Relaxed structures: bilayer VRhTe4

The layers stand free in vacuum.

One layer alone (2 Rh, 8 Te and 2 V atoms), relaxed in r2SCAN+rVV10:
12
Lattice="3.7799 0 0 0 12.5162 0 0 0 25.92" pbc="T T F"
Te 0 3.9 14.296
Te 0 10.141 14.344
Te 1.89 0.781 14.646
Te 1.89 7.025 14.773
V 1.89 3.203 16.069
Rh 1.89 9.358 16.087
Rh 0 5.79 16.156
V 0 11.946 16.173
Te 0 8.124 17.47
Te 0 1.852 17.596
Te 1.89 5.007 17.899
Te 1.89 11.25 17.946
